Relaxed point defects in ZnMoO4 (P-1)

Each is one defect in a periodic cell, named by the atoms that it adds and removes. Nearby atoms may have rearranged, and its site needn't be the most stable one. Unless it was free, the lattice is the bulk crystal's, which may come from another functional.

Mn in place of one Zn atom (MnMo12O48Zn11, charge +3, atomic moments summing to 3.8 μB), loosely relaxed in r2SCAN:
72
Lattice="-5.1468 -8.2401 0.0002 -4.1529 1.6775 -9.1009 8.761 -8.0465 -0.0188" pbc="T T T"
O -0.039 -7.337 -8.511
O 0.177 -10.225 -8.353
O -6.996 -7.429 -8.402
O -0.017 -4.229 -8.393
O -1.772 -1.99 -8.425
Zn -4.868 -4.177 -8.293
Zn 2.035 -4.058 -8.253
O -6.94 -4.476 -8.237
O -1.045 -12.703 -7.798
O -2.887 -4.532 -7.779
Mo 0.433 -11.729 -7.556
Mo -1.412 -3.488 -7.643
O -5.018 -5.9 -6.957
O 1.872 -5.742 -6.996
Mo -6.543 -6.835 -6.859
Mo 0.377 -6.749 -6.947
O -5.08 -2.702 -6.87
O -3.19 -10.87 -6.79
O -3.034 -8.009 -6.522
O 3.912 -7.899 -6.519
Zn -3.085 -6.087 -6.505
Zn 3.794 -5.996 -6.507
O -1.062 -5.856 -6.199
O 0.757 -13.992 -6.085
O 0.727 -8.123 -5.964
O -6.216 -8.208 -5.87
O -1.056 -3.174 -5.895
O 0.693 -11.441 -5.722
Mo -3.004 -9.555 -5.66
Mo 3.942 -9.475 -5.72
O -1.458 -9.691 -4.857
O -3.261 -1.607 -4.929
Zn 0.559 -9.684 -4.722
O -3.278 -5.108 -4.69
O 3.916 -4.909 -4.718
Zn -1.265 -1.649 -4.657
Mn 0.691 -12.952 -4.495
O 2.56 -12.97 -4.359
O -4.317 -9.585 -4.398
O 2.653 -9.518 -4.441
Zn -1.038 -4.852 -4.434
O 1.016 -4.86 -4.256
Mo -4.608 -5.136 -3.492
O 5.752 -6.195 -3.362
Mo 2.539 -5.018 -3.436
O -1.221 -6.523 -3.294
O 0.523 -11.685 -3.157
O -1.255 -3.335 -3.202
O 0.503 -8.84 -2.886
O -1.341 -0.558 -2.932
Zn 2.589 -8.564 -2.651
O -4.596 -6.697 -2.699
O 2.572 -6.607 -2.693
Zn -4.386 -8.643 -2.602
O 4.38 -11.946 -2.315
Mo 6.031 -7.627 -2.315
O 4.577 -8.622 -2.239
Mo -0.925 -7.879 -2.244
O 2.679 -3.789 -2.221
O -2.453 -8.834 -2.121
Mo -0.952 -2.994 -1.455
Mo 0.891 -11.123 -1.449
O 2.389 -10.106 -1.353
O 0.497 -1.918 -1.294
Zn -2.626 -10.515 -0.804
Zn 4.357 -10.507 -0.801
O 6.365 -10.354 -0.767
O -0.527 -10.392 -0.745
O -0.518 -7.263 -0.691
O 6.436 -7.082 -0.742
O -0.579 -4.485 -0.662
O 1.274 -12.533 -0.543

Mn in place of one Zn atom (MnMo12O48Zn11, charge -1, atomic moments summing to 3.9 μB), loosely relaxed in r2SCAN:
72
Lattice="-5.1468 -8.2401 0.0002 -4.1529 1.6775 -9.1009 8.761 -8.0465 -0.0188" pbc="T T T"
O 0.041 -10.147 -8.477
O -0.043 -7.327 -8.492
O -1.736 -2.053 -8.465
O -6.982 -7.441 -8.433
O -6.962 -4.325 -8.401
O 0.028 -4.276 -8.406
Zn -4.901 -4.154 -8.288
Zn 2.048 -4.081 -8.306
O -1.086 -12.668 -7.825
O -2.913 -4.54 -7.81
Mo 0.394 -11.64 -7.662
Mo -1.392 -3.556 -7.633
O -5.086 -5.831 -6.959
O 1.887 -5.76 -6.978
Mo -6.568 -6.839 -6.866
Mo 0.38 -6.748 -6.92
O -3.208 -10.847 -6.84
O -5.05 -2.715 -6.81
O 3.899 -7.901 -6.556
O -3.074 -7.988 -6.52
Zn -3.136 -6.05 -6.512
Zn 3.827 -5.961 -6.527
O 0.747 -13.996 -6.226
O -1.06 -5.859 -6.233
O 0.721 -11.285 -5.933
O 0.7 -8.124 -5.9
O -1.082 -3.169 -5.889
O -6.229 -8.195 -5.828
Mo -3.01 -9.548 -5.69
Mo 3.931 -9.449 -5.7
O -1.464 -9.689 -4.89
O -3.29 -1.557 -4.878
Zn 0.552 -9.754 -4.68
O -3.216 -5.109 -4.712
O 3.76 -5.038 -4.721
Zn -1.265 -1.625 -4.68
Zn -1.087 -4.821 -4.467
Zn 0.707 -12.992 -4.447
O -4.281 -9.609 -4.406
O 2.65 -9.479 -4.418
O 0.933 -4.92 -4.252
O 2.73 -13.062 -4.241
Mo -4.483 -5.161 -3.427
Mo 2.474 -5.074 -3.448
O 0.538 -11.449 -3.212
O -1.268 -6.457 -3.247
O 5.711 -6.382 -3.23
O -1.273 -3.316 -3.188
O 0.51 -8.727 -2.9
O -1.292 -0.611 -2.903
Zn -4.363 -8.656 -2.621
Zn 2.591 -8.549 -2.615
O -4.425 -6.72 -2.592
O 2.514 -6.616 -2.581
O 4.488 -11.904 -2.302
O 2.689 -3.758 -2.319
O -2.402 -8.85 -2.155
O 4.537 -8.76 -2.17
Mo -0.926 -7.827 -2.232
Mo 6.038 -7.766 -2.225
Mo 0.897 -11.124 -1.48
Mo -0.953 -2.944 -1.464
O 2.368 -10.087 -1.326
O 0.537 -1.927 -1.307
Mn -2.575 -10.565 -0.801
Zn 4.374 -10.437 -0.836
O 1.26 -12.624 -0.685
O -0.493 -10.397 -0.692
O 6.405 -10.241 -0.73
O -0.52 -7.257 -0.656
O 6.472 -7.2 -0.654
O -0.607 -4.434 -0.632

Mn in place of one Zn atom (MnMo12O48Zn11, charge -3, atomic moments summing to 3.8 μB), loosely relaxed in r2SCAN:
72
Lattice="-5.1468 -8.2401 0.0002 -4.1529 1.6775 -9.1009 8.761 -8.0465 -0.0188" pbc="T T T"
O 0.122 -10.129 -8.461
O -7.059 -7.419 -8.498
O -0.078 -7.308 -8.49
O -1.713 -2.01 -8.466
O -6.957 -4.415 -8.389
O 0.01 -4.268 -8.433
Zn -4.903 -4.176 -8.303
Zn 2.043 -4.052 -8.319
O -1.087 -12.62 -7.819
O -2.891 -4.513 -7.805
Mo 0.431 -11.648 -7.648
Mo -1.384 -3.52 -7.641
O -5.059 -5.85 -6.984
O 1.87 -5.758 -6.988
Mo -6.577 -6.843 -6.93
Mo 0.363 -6.745 -6.911
O -5.073 -2.757 -6.854
O -3.245 -10.892 -6.799
O -3.039 -8.008 -6.56
O 3.87 -7.946 -6.53
Zn -3.136 -6.062 -6.512
Mn 3.836 -5.992 -6.543
O 0.754 -14.027 -6.194
O -1.075 -5.84 -6.224
O 0.732 -11.319 -5.897
O -6.233 -8.248 -5.935
O 0.687 -8.116 -5.867
O -1.053 -3.155 -5.906
Mo -3.017 -9.557 -5.687
Mo 3.917 -9.522 -5.69
O -1.475 -9.73 -4.873
O -3.293 -1.678 -4.861
Zn 0.554 -9.757 -4.68
O -3.193 -5.147 -4.69
O 3.75 -5.031 -4.692
Zn -1.289 -1.595 -4.701
Zn 0.737 -12.984 -4.436
O -4.297 -9.563 -4.411
O 2.646 -9.505 -4.383
Zn -1.084 -4.851 -4.44
O 2.763 -13.016 -4.265
O 0.933 -4.918 -4.257
Mo -4.47 -5.148 -3.408
Mo 2.468 -5.052 -3.419
O 0.532 -11.443 -3.205
O -1.237 -6.488 -3.237
O 5.724 -6.348 -3.198
O -1.273 -3.316 -3.21
O 0.518 -8.757 -2.892
O -1.291 -0.603 -2.919
Zn -4.37 -8.646 -2.6
Zn 2.602 -8.541 -2.615
O -4.439 -6.703 -2.542
O 2.506 -6.597 -2.541
O 4.499 -11.866 -2.303
O 2.665 -3.702 -2.32
Mo -0.917 -7.863 -2.203
Mo 6.052 -7.754 -2.197
O -2.428 -8.853 -2.14
O 4.537 -8.743 -2.142
Mo 0.855 -11.07 -1.473
Mo -0.964 -2.943 -1.478
O 2.36 -10.073 -1.305
O 0.543 -1.949 -1.318
Zn -2.592 -10.532 -0.81
Zn 4.367 -10.422 -0.823
O 1.198 -12.579 -0.655
O -0.548 -10.326 -0.698
O 6.408 -10.217 -0.721
O -0.651 -4.455 -0.655
O -0.469 -7.288 -0.63
O 6.508 -7.187 -0.618

Mn in place of one Zn atom (MnMo12O48Zn11, charge -2, atomic moments summing to 4.7 μB), loosely relaxed in r2SCAN:
72
Lattice="-5.1468 -8.2401 0.0002 -4.1529 1.6775 -9.1009 8.761 -8.0465 -0.0188" pbc="T T T"
O 0.084 -10.121 -8.471
O -7.038 -7.417 -8.482
O -0.073 -7.31 -8.502
O -1.726 -2.008 -8.464
O -6.958 -4.375 -8.391
O 0.002 -4.265 -8.42
Zn -4.911 -4.179 -8.291
Zn 2.034 -4.055 -8.317
O -1.091 -12.63 -7.828
O -2.898 -4.513 -7.798
Mo 0.413 -11.634 -7.66
Mo -1.394 -3.513 -7.641
O -5.07 -5.86 -6.978
O 1.863 -5.768 -6.981
Mo -6.574 -6.86 -6.906
Mo 0.354 -6.754 -6.919
O -3.249 -10.876 -6.812
O -5.07 -2.783 -6.783
O 3.898 -7.97 -6.555
Mn 3.829 -5.989 -6.552
O -3.044 -8.005 -6.54
Zn -3.133 -6.059 -6.515
O 0.755 -14.031 -6.199
O -1.072 -5.85 -6.217
O 0.726 -11.316 -5.91
O -6.237 -8.248 -5.898
O 0.677 -8.134 -5.892
O -1.065 -3.156 -5.903
Mo -3.021 -9.557 -5.686
Mo 3.931 -9.511 -5.682
O -1.481 -9.728 -4.881
O -3.285 -1.621 -4.866
Zn 0.543 -9.763 -4.683
O -3.197 -5.136 -4.7
O 3.742 -5.018 -4.706
Zn -1.268 -1.617 -4.67
Zn 0.733 -12.976 -4.447
O -4.289 -9.574 -4.401
O 2.648 -9.498 -4.404
Zn -1.084 -4.842 -4.442
O 2.755 -13.034 -4.252
O 0.936 -4.887 -4.231
Mo -4.47 -5.152 -3.418
Mo 2.475 -5.05 -3.422
O 0.531 -11.441 -3.212
O -1.237 -6.471 -3.229
O 5.704 -6.353 -3.219
O -1.27 -3.305 -3.202
O 0.52 -8.743 -2.905
O -1.288 -0.578 -2.914
Zn -4.364 -8.643 -2.594
Zn 2.596 -8.55 -2.609
O -4.437 -6.7 -2.554
O 2.511 -6.607 -2.577
O 4.512 -11.872 -2.321
O 2.696 -3.735 -2.293
O 4.541 -8.75 -2.155
Mo -0.914 -7.851 -2.208
Mo 6.042 -7.743 -2.211
O -2.417 -8.85 -2.144
Mo 0.857 -11.081 -1.476
Mo -0.948 -2.953 -1.464
O 2.363 -10.085 -1.321
O 0.552 -1.944 -1.314
Zn -2.583 -10.53 -0.809
Zn 4.376 -10.428 -0.835
O 1.195 -12.588 -0.66
O -0.539 -10.335 -0.697
O 6.419 -10.239 -0.716
O -0.479 -7.286 -0.631
O 6.484 -7.192 -0.626
O -0.617 -4.457 -0.636

Mn in place of one Zn atom (MnMo12O48Zn11, atomic moments summing to 4.8 μB), relaxed in r2SCAN:
72
Lattice="-5.1468 -8.2401 0.0002 -4.1529 1.6775 -9.1009 8.761 -8.0465 -0.0188" pbc="T T T"
O 0.017 -10.145 -8.467
O -0.017 -7.337 -8.474
O -6.98 -7.418 -8.448
O -6.968 -4.307 -8.399
O -0.007 -4.225 -8.406
O -1.783 -2.018 -8.425
Zn -4.909 -4.164 -8.289
Zn 2.044 -4.076 -8.295
O -1.083 -12.678 -7.827
O -2.894 -4.542 -7.809
Mo 0.384 -11.635 -7.665
Mo -1.416 -3.516 -7.638
O 1.873 -5.746 -6.966
O -3.213 -10.838 -6.856
Mo -6.565 -6.847 -6.874
Mo 0.387 -6.755 -6.903
O -5.086 -5.831 -6.945
O -5.034 -2.696 -6.855
O -3.071 -7.985 -6.514
O 3.891 -7.891 -6.532
Zn -3.136 -6.05 -6.493
Zn 3.826 -5.955 -6.516
O 0.758 -14.006 -6.222
O -1.049 -5.862 -6.229
O 0.717 -11.29 -5.938
O -6.229 -8.224 -5.871
O 0.719 -8.126 -5.892
O -1.075 -3.157 -5.916
Mo -3.013 -9.549 -5.695
Mo 3.938 -9.455 -5.712
O -1.467 -9.691 -4.9
O -3.277 -1.565 -4.903
Zn 0.55 -9.763 -4.678
O -3.202 -5.097 -4.705
O 3.755 -5.012 -4.725
Zn -1.26 -1.623 -4.668
Zn 0.715 -12.983 -4.453
O -4.29 -9.61 -4.41
O 2.659 -9.512 -4.429
Zn -1.091 -4.843 -4.447
O 2.735 -13.047 -4.223
O 0.927 -4.926 -4.236
Mo -4.476 -5.155 -3.419
Mo 2.475 -5.08 -3.448
O 0.541 -11.456 -3.198
O -1.26 -6.469 -3.236
O 5.691 -6.374 -3.234
O -1.268 -3.313 -3.191
O 0.512 -8.737 -2.902
O -1.302 -0.596 -2.895
Zn -4.365 -8.652 -2.63
Zn 2.598 -8.57 -2.637
O -4.424 -6.72 -2.6
O 2.53 -6.636 -2.617
O 4.499 -11.916 -2.275
O 2.682 -3.791 -2.284
O -2.402 -8.852 -2.165
O 4.548 -8.77 -2.179
Mo -0.918 -7.838 -2.228
Mo 6.027 -7.751 -2.233
Mo 0.897 -11.123 -1.472
Mo -0.939 -2.964 -1.464
O 2.368 -10.086 -1.323
O 0.528 -1.922 -1.309
Mn -2.574 -10.542 -0.828
Zn 4.375 -10.44 -0.835
O 1.253 -12.616 -0.672
O -0.499 -10.391 -0.702
O 6.42 -10.291 -0.718
O -0.524 -7.26 -0.652
O 6.431 -7.181 -0.658
O -0.562 -4.452 -0.659

Mn in place of one Zn atom (MnMo12O48Zn11, charge +2, atomic moments summing to 2.9 μB), loosely relaxed in r2SCAN:
72
Lattice="-5.1468 -8.2401 0.0002 -4.1529 1.6775 -9.1009 8.761 -8.0465 -0.0188" pbc="T T T"
O -1.899 -1.886 -8.698
O -6.928 -7.514 -8.645
O -0.059 -4.087 -8.483
O 0.106 -10.192 -8.439
O -0.011 -7.369 -8.444
O -6.943 -4.419 -8.343
Zn -4.922 -4.136 -8.265
Zn 2.044 -4.065 -8.261
O -1.076 -12.689 -7.794
O -2.89 -4.486 -7.846
Mo -1.474 -3.376 -7.783
Mo 0.414 -11.687 -7.631
Mo -6.557 -6.882 -7.007
O -5.072 -5.896 -6.976
O 1.838 -5.707 -6.958
Mo 0.384 -6.762 -6.878
O -3.174 -10.82 -6.848
O -5.008 -2.673 -6.829
O -3.02 -7.968 -6.517
O 3.853 -7.876 -6.486
Zn -3.098 -6.02 -6.497
Zn 3.79 -5.949 -6.48
O 0.79 -14.085 -6.283
O -1.028 -5.834 -6.2
O -1.122 -2.997 -6.104
O -6.236 -8.242 -6.017
O 0.723 -11.357 -5.886
O 0.735 -8.107 -5.841
Mo -2.989 -9.526 -5.691
Mo 3.939 -9.435 -5.669
O -3.265 -1.501 -4.864
O -1.46 -9.672 -4.848
Zn 0.572 -9.762 -4.705
O -3.178 -5.078 -4.696
O 3.732 -4.993 -4.663
Zn -1.259 -1.613 -4.67
Zn 0.771 -13.018 -4.482
O -4.317 -9.572 -4.443
O 2.655 -9.501 -4.382
Zn -1.107 -4.92 -4.408
O 2.759 -13.079 -4.209
O 0.944 -4.889 -4.132
Mo -4.455 -5.144 -3.401
Mo 2.49 -4.998 -3.366
O 5.707 -6.432 -3.294
O -1.287 -6.592 -3.242
O -1.228 -3.335 -3.225
O 0.571 -11.511 -3.141
O 0.51 -8.788 -2.836
O -1.273 -0.647 -2.829
Zn -4.39 -8.63 -2.67
Zn 2.611 -8.539 -2.598
O -4.349 -6.708 -2.578
O 2.544 -6.553 -2.55
O 4.483 -11.896 -2.259
Mo -0.942 -7.928 -2.206
Mo 6.026 -7.764 -2.231
O 2.689 -3.607 -2.222
O -2.442 -9.036 -2.128
O 4.541 -8.776 -2.12
Mo -0.89 -3.004 -1.493
Mo 0.82 -11.102 -1.441
O 2.277 -10.071 -1.262
O 0.668 -2.005 -1.291
Mn -2.604 -10.494 -0.888
Zn 4.374 -10.459 -0.807
O -0.733 -10.44 -0.718
O 6.484 -10.352 -0.735
O -0.564 -7.306 -0.658
O 6.395 -7.123 -0.676
O -0.558 -4.51 -0.723
O 1.208 -12.558 -0.625

Mn in place of one Zn atom (MnMo12O48Zn11, charge +1, atomic moments summing to 3.9 μB), loosely relaxed in r2SCAN:
72
Lattice="-5.1468 -8.2401 0.0002 -4.1529 1.6775 -9.1009 8.761 -8.0465 -0.0188" pbc="T T T"
O -1.848 -1.914 -8.63
O 0.05 -10.166 -8.455
O -6.935 -7.486 -8.541
O -0.036 -4.128 -8.469
O -0.018 -7.337 -8.445
O -6.962 -4.364 -8.384
Zn -4.926 -4.14 -8.292
Zn 2.055 -4.066 -8.283
O -1.079 -12.687 -7.802
O -2.88 -4.495 -7.838
Mo -1.445 -3.411 -7.75
Mo 0.396 -11.659 -7.655
O -5.076 -5.852 -6.973
Mo -6.553 -6.862 -6.937
Mo 0.386 -6.757 -6.874
O 1.843 -5.707 -6.948
O -5.028 -2.677 -6.858
O -3.181 -10.821 -6.849
O -3.041 -7.968 -6.506
O 3.857 -7.874 -6.518
Zn -3.11 -6.025 -6.504
Zn 3.801 -5.945 -6.485
O 0.779 -14.054 -6.246
O -1.034 -5.842 -6.188
O -1.092 -3.032 -6.068
O 0.726 -11.326 -5.921
O -6.211 -8.221 -5.937
O 0.733 -8.122 -5.859
Mo -2.995 -9.531 -5.686
Mo 3.931 -9.438 -5.705
O -1.459 -9.672 -4.859
O -3.272 -1.523 -4.913
Zn 0.568 -9.777 -4.68
O -3.19 -5.107 -4.699
O 3.728 -4.986 -4.684
Zn -1.264 -1.623 -4.669
Zn 0.738 -12.991 -4.459
O -4.298 -9.597 -4.421
O 2.664 -9.502 -4.409
Zn -1.112 -4.937 -4.385
O 2.746 -13.105 -4.214
O 0.919 -4.923 -4.129
Mo -4.466 -5.186 -3.406
Mo 2.485 -5.02 -3.377
O -1.273 -3.328 -3.25
O 0.571 -11.454 -3.188
O -1.341 -6.604 -3.198
O 5.673 -6.369 -3.242
O 0.532 -8.719 -2.88
O -1.315 -0.595 -2.9
Zn -4.398 -8.675 -2.63
Zn 2.618 -8.534 -2.627
O -4.368 -6.751 -2.585
O 2.563 -6.572 -2.552
O 4.485 -11.942 -2.266
O 4.545 -8.761 -2.161
Mo -0.935 -7.943 -2.184
Mo 6.019 -7.739 -2.233
O 2.694 -3.679 -2.223
O -2.422 -9.054 -2.083
Mo 0.918 -11.119 -1.463
Mo -0.963 -2.997 -1.504
O 2.374 -10.072 -1.316
O 0.498 -1.956 -1.313
Mn -2.582 -10.509 -0.832
Zn 4.366 -10.446 -0.824
O 6.407 -10.326 -0.752
O 1.275 -12.605 -0.658
O -0.497 -10.376 -0.711
O 6.418 -7.162 -0.658
O -0.594 -4.497 -0.714
O -0.525 -7.308 -0.647

Mn in place of one Zn atom (MnMo12O48Zn11, charge +2, atomic moments summing to 2.9 μB), loosely relaxed in HSE06:
72
Lattice="-5.1468 -8.2401 0.0002 -4.1529 1.6775 -9.1009 8.761 -8.0465 -0.0188" pbc="T T T"
O -1.882 -1.896 -8.701
O -6.926 -7.525 -8.636
O -0.078 -4.084 -8.466
O 0.11 -10.211 -8.436
O -0.01 -7.372 -8.428
O -6.962 -4.404 -8.338
Zn -4.927 -4.131 -8.263
Zn 2.042 -4.062 -8.258
O -1.067 -12.687 -7.795
O -2.88 -4.481 -7.845
Mo -1.48 -3.371 -7.785
Mo 0.407 -11.688 -7.634
Mo -6.561 -6.89 -7.016
O -5.09 -5.915 -6.986
O 1.825 -5.725 -6.962
Mo 0.382 -6.769 -6.882
O -3.179 -10.808 -6.836
O -5.009 -2.663 -6.817
O -3.03 -7.985 -6.516
O 3.853 -7.895 -6.482
Zn -3.102 -6.027 -6.496
Zn 3.789 -5.957 -6.482
O 0.804 -14.096 -6.29
O -1.019 -5.843 -6.207
O -1.134 -3.001 -6.12
O -6.247 -8.228 -6.026
O 0.707 -11.364 -5.902
O 0.727 -8.093 -5.851
Mo -2.994 -9.525 -5.694
Mo 3.938 -9.438 -5.673
O -1.479 -9.667 -4.867
O -3.282 -1.497 -4.879
Zn 0.566 -9.76 -4.711
O -3.182 -5.091 -4.681
Zn -1.263 -1.61 -4.67
O 3.724 -5.008 -4.646
Zn 0.776 -13.021 -4.477
O -4.31 -9.558 -4.455
O 2.662 -9.49 -4.397
Zn -1.1 -4.927 -4.402
O 2.777 -13.085 -4.196
O 0.966 -4.896 -4.114
Mo -4.452 -5.146 -3.398
Mo 2.498 -4.99 -3.355
O 5.715 -6.447 -3.284
O -1.279 -6.61 -3.228
O -1.207 -3.332 -3.209
O 0.579 -11.503 -3.123
O 0.499 -8.774 -2.833
O -1.284 -0.635 -2.823
Zn -4.39 -8.626 -2.666
Zn 2.614 -8.534 -2.599
O -4.347 -6.693 -2.582
O 2.546 -6.534 -2.556
O 4.487 -11.909 -2.272
Mo -0.943 -7.929 -2.199
Mo 6.028 -7.759 -2.226
O 2.692 -3.613 -2.22
O -2.43 -9.034 -2.117
O 4.554 -8.759 -2.115
Mo -0.877 -2.999 -1.494
Mo 0.82 -11.095 -1.441
O 2.261 -10.074 -1.261
O 0.677 -2.009 -1.29
Mn -2.596 -10.494 -0.888
Zn 4.375 -10.463 -0.809
O 6.507 -10.361 -0.751
O -0.725 -10.44 -0.727
O -0.561 -7.298 -0.678
O 6.393 -7.116 -0.694
O -0.565 -4.487 -0.726
O 1.187 -12.534 -0.628

Mn in place of one Zn atom (MnMo12O48Zn11, charge +1, atomic moments summing to 3.9 μB), loosely relaxed in HSE06:
72
Lattice="-5.1468 -8.2401 0.0002 -4.1529 1.6775 -9.1009 8.761 -8.0465 -0.0188" pbc="T T T"
O -1.837 -1.93 -8.63
O -6.933 -7.498 -8.529
O -0.053 -4.123 -8.452
O 0.057 -10.187 -8.448
O -0.016 -7.342 -8.427
O -6.981 -4.354 -8.374
Zn -4.93 -4.135 -8.288
Zn 2.054 -4.061 -8.281
O -1.071 -12.686 -7.804
O -2.872 -4.492 -7.835
Mo -1.453 -3.41 -7.753
Mo 0.39 -11.662 -7.653
O -5.094 -5.87 -6.977
O 1.829 -5.724 -6.952
Mo -6.557 -6.87 -6.945
Mo 0.383 -6.762 -6.875
O -3.182 -10.809 -6.837
O -5.032 -2.665 -6.847
O -3.05 -7.986 -6.502
O 3.854 -7.889 -6.517
Zn -3.114 -6.032 -6.502
Zn 3.798 -5.949 -6.486
O 0.791 -14.067 -6.255
O -1.025 -5.851 -6.193
O -1.104 -3.038 -6.086
O 0.711 -11.331 -5.935
O -6.222 -8.207 -5.946
O 0.725 -8.107 -5.868
Mo -2.998 -9.531 -5.688
Mo 3.929 -9.438 -5.711
O -1.478 -9.667 -4.875
O -3.289 -1.518 -4.931
Zn 0.562 -9.774 -4.684
O -3.194 -5.118 -4.683
O 3.72 -5 -4.666
Zn -1.269 -1.621 -4.672
Zn 0.746 -12.994 -4.459
O -4.292 -9.584 -4.436
O 2.67 -9.488 -4.425
Zn -1.105 -4.941 -4.38
O 2.766 -13.111 -4.201
O 0.94 -4.927 -4.108
Mo -4.462 -5.185 -3.404
Mo 2.49 -5.014 -3.367
O 0.588 -11.45 -3.176
O -1.331 -6.618 -3.188
O 5.683 -6.381 -3.234
O -1.261 -3.322 -3.237
O 0.52 -8.71 -2.874
O -1.326 -0.58 -2.898
Zn -4.396 -8.666 -2.632
Zn 2.621 -8.528 -2.628
O -4.366 -6.732 -2.587
O 2.568 -6.554 -2.559
O 4.489 -11.954 -2.278
O 4.56 -8.745 -2.156
Mo -0.935 -7.941 -2.18
Mo 6.02 -7.731 -2.231
O 2.696 -3.684 -2.228
O -2.41 -9.046 -2.073
Mo 0.925 -11.117 -1.466
Mo -0.956 -2.998 -1.505
O 2.369 -10.076 -1.315
O 0.488 -1.956 -1.315
Mn -2.581 -10.514 -0.83
Zn 4.37 -10.451 -0.823
O 6.425 -10.337 -0.764
O 1.268 -12.584 -0.664
O -0.475 -10.385 -0.722
O -0.531 -7.302 -0.664
O 6.417 -7.155 -0.676
O -0.602 -4.478 -0.719

Mn in place of one Zn atom (MnMo12O48Zn11, atomic moments summing to 4.8 μB), loosely relaxed in HSE06:
72
Lattice="-5.1468 -8.2401 0.0002 -4.1529 1.6775 -9.1009 8.761 -8.0465 -0.0188" pbc="T T T"
O 0.023 -10.166 -8.46
O -0.013 -7.344 -8.456
O -6.979 -7.418 -8.422
O -6.985 -4.296 -8.388
O -0.023 -4.217 -8.392
O -1.779 -2.046 -8.406
Zn -4.912 -4.159 -8.29
Zn 2.043 -4.07 -8.294
O -1.074 -12.676 -7.827
O -2.887 -4.543 -7.807
Mo 0.378 -11.638 -7.663
Mo -1.422 -3.525 -7.63
O 1.859 -5.763 -6.971
Mo -6.568 -6.849 -6.87
Mo 0.386 -6.762 -6.906
O -5.101 -5.844 -6.947
O -3.218 -10.827 -6.845
O -5.036 -2.684 -6.845
O -3.078 -8.005 -6.512
O 3.886 -7.91 -6.531
Zn -3.14 -6.059 -6.493
Zn 3.825 -5.964 -6.52
O 0.768 -14.016 -6.223
O -1.039 -5.878 -6.235
O 0.703 -11.294 -5.951
O -6.239 -8.21 -5.876
O 0.71 -8.114 -5.902
O -1.089 -3.167 -5.924
Mo -3.019 -9.55 -5.697
Mo 3.934 -9.456 -5.716
O -1.487 -9.689 -4.917
O -3.296 -1.561 -4.919
Zn 0.543 -9.76 -4.68
O -3.208 -5.111 -4.691
O 3.75 -5.027 -4.716
Zn -1.267 -1.622 -4.67
Zn 0.72 -12.983 -4.45
O -4.286 -9.597 -4.424
O 2.665 -9.501 -4.445
Zn -1.085 -4.845 -4.446
O 2.753 -13.049 -4.208
O 0.945 -4.934 -4.225
Mo -4.473 -5.152 -3.416
Mo 2.479 -5.084 -3.45
O 0.559 -11.449 -3.183
O -1.248 -6.478 -3.228
O 5.699 -6.385 -3.225
O -1.257 -3.309 -3.177
O 0.501 -8.722 -2.898
O -1.316 -0.58 -2.893
Zn -4.366 -8.641 -2.631
Zn 2.601 -8.568 -2.638
O -4.421 -6.699 -2.603
O 2.535 -6.625 -2.627
O 4.502 -11.927 -2.286
O 2.689 -3.812 -2.303
O -2.39 -8.828 -2.167
O 4.563 -8.755 -2.174
Mo -0.919 -7.83 -2.227
Mo 6.026 -7.743 -2.231
Mo 0.91 -11.12 -1.472
Mo -0.933 -2.962 -1.466
O 2.365 -10.088 -1.322
O 0.509 -1.917 -1.311
Mn -2.572 -10.549 -0.828
Zn 4.379 -10.446 -0.835
O 1.255 -12.596 -0.677
O -0.467 -10.396 -0.711
O 6.436 -10.301 -0.73
O -0.526 -7.253 -0.671
O 6.427 -7.173 -0.676
O -0.568 -4.43 -0.665

Mn in place of one Zn atom (MnMo12O48Zn11, charge +3, atomic moments summing to 3.8 μB), loosely relaxed in HSE06:
72
Lattice="-5.1468 -8.2401 0.0002 -4.1529 1.6775 -9.1009 8.761 -8.0465 -0.0188" pbc="T T T"
O -1.862 -1.89 -8.7
O -6.932 -7.511 -8.572
O 0.045 -10.274 -8.452
O -6.975 -4.391 -8.496
O -0.089 -4.116 -8.479
O -0.01 -7.41 -8.42
Zn -4.874 -4.09 -8.258
Zn 1.987 -4.093 -8.297
O -1.081 -12.759 -7.938
Mo 0.379 -11.791 -7.757
O -2.874 -4.462 -7.797
Mo -1.464 -3.365 -7.784
Mo -6.586 -6.815 -6.986
O -5.093 -5.899 -7.009
O 1.831 -5.735 -6.977
O -3.17 -10.824 -6.871
Mo 0.39 -6.793 -6.878
O -5.074 -2.645 -6.824
O -3.01 -8.006 -6.539
Zn -3.068 -6.044 -6.491
O 3.962 -7.875 -6.414
Zn 3.756 -5.955 -6.447
O 0.805 -13.811 -6.344
O -1.002 -5.883 -6.174
O -1.084 -2.971 -6.136
O 0.679 -11.35 -5.937
O -6.367 -8.095 -5.905
O 0.766 -8.126 -5.867
Mo -2.955 -9.551 -5.727
Mo 3.939 -9.449 -5.652
O -1.403 -9.736 -4.94
O -3.291 -1.61 -4.865
O -3.189 -5.105 -4.679
Zn -1.254 -1.631 -4.664
Zn 0.592 -9.719 -4.614
O 3.729 -4.991 -4.634
O -4.263 -9.56 -4.488
Zn 0.743 -13.078 -4.363
O 2.653 -9.484 -4.377
Zn -1.1 -4.955 -4.38
O 2.754 -13.077 -4.212
O 0.971 -4.907 -4.086
Mo -4.468 -5.153 -3.409
O 5.702 -6.519 -3.32
Mo 2.5 -4.976 -3.332
O 0.58 -11.463 -3.156
O -1.302 -6.601 -3.166
O -1.193 -3.344 -3.212
O 0.512 -8.725 -2.803
O -1.265 -0.67 -2.832
Zn -4.381 -8.63 -2.685
Zn 2.619 -8.508 -2.572
O -4.378 -6.695 -2.591
O 2.576 -6.507 -2.52
O 4.469 -11.93 -2.262
Mo 6.036 -7.812 -2.24
O 2.699 -3.581 -2.209
O -2.44 -9.014 -2.085
O 4.552 -8.798 -2.118
Mo -0.941 -7.912 -2.142
Mo -0.868 -2.995 -1.5
Mo 0.802 -11.079 -1.447
O 2.253 -10.09 -1.251
O 0.681 -1.998 -1.282
Mn -2.602 -10.48 -0.882
Zn 4.382 -10.461 -0.836
O 6.503 -10.368 -0.76
O -0.728 -10.381 -0.741
O 6.391 -7.137 -0.724
O -0.542 -4.477 -0.727
O 1.127 -12.535 -0.649
O -0.546 -7.272 -0.629
